Relaxed crystal structures

PtS (P6222), relaxed in r2SCAN:
{"group": "P6_222", "cell": {"a": 3.573, "c": 9.268}, "sites": [["Pt", "3d", 0.5, 0, 0.5], ["S", "3a", 0, 0, 0]]}

HfIr2 (Fm-3m), relaxed in r2SCAN:
{"group": "Fm-3m", "cell": {"a": 6.099}, "sites": [["Hf", "4a", 0, 0, 0], ["Ir", "8c", 0.25, 0.25, 0.25]]}

Pt3SnS (Pm-3m), relaxed in r2SCAN:
{"group": "Pm-3m", "cell": {"a": 4.577}, "sites": [["Sn", "1a", 0, 0, 0], ["Pt", "3c", 0, 0.5, 0.5], ["S", "1b", 0.5, 0.5, 0.5]]}
